Relaxed surfaces of SnHfO4 (Amm2)

Miller indices refer to the conventional cell with roughly a = 3.2 Å, b = 6.8 Å, c = 47.5 Å. A slab's termination, or an adsorbate's site, needn't be the most stable one. Unless it was free, the lattice is the bulk crystal's, which may come from another functional.

A (001) slab (7 Hf, 28 O and 7 Sn atoms), relaxed in r2SCAN with the first 28 atoms held:
42
Lattice="3.2093 0 0 0 6.7974 0 0 0 38.0237" pbc="T T F"
Hf 0 0 12.24
O 1.605 1.325 12.245
Hf 1.605 3.399 12.231
O 1.605 5.473 12.245
O 0 3.399 13.565
O 0 0 14.326
Hf 1.605 0 15.661
O 1.605 2.074 15.658
Hf 0 3.399 15.657
O 1.605 4.723 15.658
O 0 0 16.996
O 0 3.399 17.749
Hf 0 0 19.082
O 1.605 1.323 19.082
Hf 1.605 3.399 19.085
O 1.605 5.474 19.082
O 0 3.399 20.417
O 0 0 21.174
Sn 1.605 0 22.492
O 1.605 2.078 22.477
Sn 0 3.399 22.474
O 1.605 4.72 22.477
O 0 0 23.795
O 0 3.399 24.535
O 1.605 1.319 25.848
Sn 1.605 3.399 25.839
O 1.605 5.479 25.848
Sn 0 0 25.853
O 0 0 7.535
O 1.605 2.144 8.638
O 1.605 4.653 8.638
Hf 1.605 0 8.669
Sn 0 3.399 8.896
O 0 0 10.179
O 0 3.399 10.879
O 0 3.399 27.145
O 0 0 27.911
Sn 0 3.399 29.141
Sn 1.605 0 29.357
O 1.605 2.142 29.373
O 1.605 4.655 29.373
O 0 0 30.525

A (001) slab (7 Hf, 28 O and 7 Sn atoms), relaxed in r2SCAN with the first 28 atoms held:
42
Lattice="3.2093 0 0 0 6.7974 0 0 0 37.983" pbc="T T F"
Hf 1.605 0 12.166
O 1.605 2.083 12.174
Sn 0 3.399 12.175
O 1.605 4.714 12.174
O 0 0 13.494
O 0 3.399 14.236
Hf 0 0 15.582
O 1.605 1.325 15.587
Hf 1.605 3.399 15.573
O 1.605 5.473 15.587
O 0 3.399 16.907
O 0 0 17.668
Hf 1.605 0 19.003
O 1.605 2.074 19
Hf 0 3.399 18.999
O 1.605 4.723 19
O 0 0 20.338
O 0 3.399 21.091
Hf 0 0 22.424
O 1.605 1.323 22.424
Hf 1.605 3.399 22.427
O 1.605 5.474 22.424
O 0 3.399 23.759
O 0 0 24.516
Sn 1.605 0 25.834
O 1.605 2.078 25.819
Sn 0 3.399 25.816
O 1.605 4.72 25.819
O 0 3.399 7.492
O 1.605 1.257 8.613
O 1.605 5.54 8.613
Sn 1.605 3.399 8.657
Sn 0 0 8.841
O 0 3.399 10.112
O 0 0 10.835
O 0 0 27.139
O 0 3.399 27.878
Sn 0 0 29.135
Sn 1.605 3.399 29.327
O 1.605 1.257 29.362
O 1.605 5.541 29.362
O 0 3.399 30.494

A (011) slab (14 Hf, 56 O and 14 Sn atoms), relaxed in r2SCAN with the first 41 atoms held:
84
Lattice="3.2093 0 0 0 23.9955 0 0 0 30.1137" pbc="T T F"
O 0 13.399 11.984
O 1.605 22.297 12.044
Hf 1.605 12.076 12.174
O 1.605 1.746 12.317
O 0 10.755 12.363
Hf 0 8.684 12.659
O 0 6.613 12.955
O 1.605 15.626 12.995
Hf 1.605 5.291 13.145
O 0 3.973 13.333
O 1.605 19.086 13.27
Sn 0 1.936 13.625
O 0 23.891 13.916
O 1.605 8.871 13.97
Sn 1.605 22.6 14.101
O 1.605 12.356 14.229
O 0 21.312 14.286
Sn 0 19.275 14.577
O 1.605 2.12 14.933
O 0 17.24 14.868
Hf 1.605 15.93 15.056
O 1.605 5.588 15.199
O 0 14.615 15.244
Hf 0 12.548 15.54
O 0 10.483 15.835
O 1.605 19.46 15.885
Hf 1.605 9.162 16.024
O 0 7.841 16.213
O 1.605 22.886 16.161
Hf 0 5.775 16.509
O 0 3.705 16.805
O 1.605 12.731 16.851
Sn 1.605 2.399 16.992
O 1.605 16.216 17.119
O 0 1.11 17.176
Sn 0 23.068 17.468
O 1.605 5.963 17.818
O 0 21.03 17.759
Sn 1.605 19.742 17.944
O 1.605 9.459 18.077
O 0 18.444 18.129
O 1.605 11.38 7.532
O 0 16.232 7.992
O 0 13.711 8.37
Hf 1.605 15.127 8.385
O 1.605 4.599 8.502
Hf 0 11.664 8.629
O 0 9.476 8.985
O 0 6.949 9.268
Hf 1.605 8.291 9.364
O 1.605 21.893 9.463
Hf 0 4.869 9.601
O 0 2.701 9.94
O 1.605 11.778 10.182
O 0 0.208 10.281
Sn 1.605 1.502 10.337
O 1.605 15.317 10.392
Sn 0 22.107 10.607
O 0 19.943 10.868
O 1.605 5.035 11.121
O 1.605 8.485 11.318
O 0 17.456 11.309
Sn 1.605 18.773 11.305
Sn 0 15.388 11.707
Sn 0 16.425 18.567
Hf 1.605 13.021 18.795
O 0 14.299 18.841
O 1.605 23.216 18.788
O 1.605 2.687 19.032
O 0 11.797 19.255
Hf 0 9.684 19.578
O 1.605 16.597 19.748
Hf 1.605 6.254 19.76
O 0 7.524 19.846
O 1.605 20.121 19.978
O 0 5.007 20.185
Sn 0 2.911 20.467
O 1.605 9.806 20.709
O 0 0.747 20.795
Sn 1.605 23.498 20.758
O 0 22.265 21.289
Sn 0 20.165 21.363
O 1.605 2.981 21.635
O 1.605 19.921 22.527

A (017) slab (21 Hf, 84 O and 21 Sn atoms), relaxed in r2SCAN with the first 56 atoms held:
126
Lattice="3.2093 0 0 0 33.6192 0 0 0 28.9298" pbc="T T F"
O 0 1.545 11.778
O 0 6.361 11.765
O 0 11.156 11.773
O 0 15.951 11.78
O 0 20.721 11.813
O 0 25.513 11.824
O 0 30.335 11.805
O 1.605 3.945 12.31
O 1.605 8.768 12.303
O 1.605 13.562 12.304
O 1.605 18.336 12.335
O 1.605 23.122 12.349
O 1.605 27.925 12.346
O 1.605 32.748 12.324
Hf 0 4.886 13.242
Sn 0 9.698 13.233
Sn 0 14.497 13.236
Hf 0 0.066 13.259
Sn 0 19.267 13.27
Sn 0 24.059 13.28
Hf 0 28.861 13.281
O 1.605 1.003 14.195
O 1.605 5.82 14.181
O 1.605 10.63 14.162
O 1.605 15.431 14.171
O 1.605 20.203 14.199
O 1.605 24.991 14.216
O 1.605 29.797 14.216
O 0 3.412 14.718
O 0 8.242 14.691
O 0 13.045 14.691
O 0 17.812 14.727
O 0 22.603 14.739
O 0 32.208 14.739
O 0 27.383 14.761
Hf 1.605 7.298 15.637
Hf 1.605 12.11 15.627
Sn 1.605 16.892 15.648
Hf 1.605 2.469 15.663
Sn 1.605 21.681 15.662
Sn 1.605 26.451 15.694
Hf 1.605 31.264 15.685
O 0 1.526 16.607
O 0 6.355 16.581
O 0 11.172 16.567
O 0 15.966 16.575
O 0 20.761 16.583
O 0 25.531 16.616
O 0 30.323 16.627
O 1.605 3.939 17.127
O 1.605 8.756 17.112
O 1.605 13.578 17.105
O 1.605 18.372 17.107
O 1.605 23.147 17.138
O 1.605 32.735 17.149
O 1.605 27.932 17.152
O 1.605 4.207 7.353
O 1.605 9.098 7.388
O 1.605 13.846 7.438
O 1.605 32.954 7.444
O 1.605 18.648 7.451
O 1.605 23.309 7.502
O 1.605 28.134 7.473
Sn 0 4.804 8.394
Sn 0 9.664 8.438
Hf 0 33.556 8.429
Sn 0 14.43 8.477
Sn 0 19.22 8.493
Hf 0 23.914 8.475
Hf 0 28.732 8.457
O 1.605 1.136 9.274
O 1.605 5.924 9.272
O 1.605 10.763 9.321
O 1.605 15.553 9.333
O 1.605 25.118 9.323
O 1.605 29.93 9.309
O 1.605 20.336 9.365
O 0 3.473 9.915
O 0 8.27 9.908
O 0 32.251 9.928
O 0 13.069 9.971
O 0 17.864 9.988
O 0 22.625 9.994
O 0 27.429 9.958
Hf 1.605 2.464 10.806
Hf 1.605 7.286 10.822
Hf 1.605 31.244 10.847
Sn 1.605 12.093 10.864
Sn 1.605 16.881 10.876
Sn 1.605 21.643 10.919
Hf 1.605 26.42 10.87
Sn 0 14.507 18.033
Sn 0 19.295 18.044
Hf 0 0.037 18.073
Hf 0 4.863 18.066
Hf 0 9.679 18.055
Sn 0 24.062 18.065
Sn 0 28.855 18.073
O 1.605 15.52 18.923
O 1.605 20.313 18.891
O 1.605 25.046 18.948
O 1.605 1.012 19.03
O 1.605 5.876 18.987
O 1.605 10.699 18.965
O 1.605 29.827 18.975
O 0 3.549 19.607
O 0 8.389 19.612
O 0 13.225 19.572
O 0 18.017 19.588
O 0 22.745 19.612
O 0 27.514 19.603
O 0 32.284 19.61
Hf 1.605 12.044 20.426
Hf 1.605 16.825 20.423
Sn 1.605 21.603 20.438
Hf 1.605 2.367 20.491
Hf 1.605 7.194 20.471
Sn 1.605 26.391 20.458
Sn 1.605 31.159 20.496
O 0 11.483 21.429
O 0 16.237 21.409
O 0 1.805 21.49
O 0 6.607 21.462
O 0 20.996 21.469
O 0 25.803 21.495
O 0 30.57 21.532
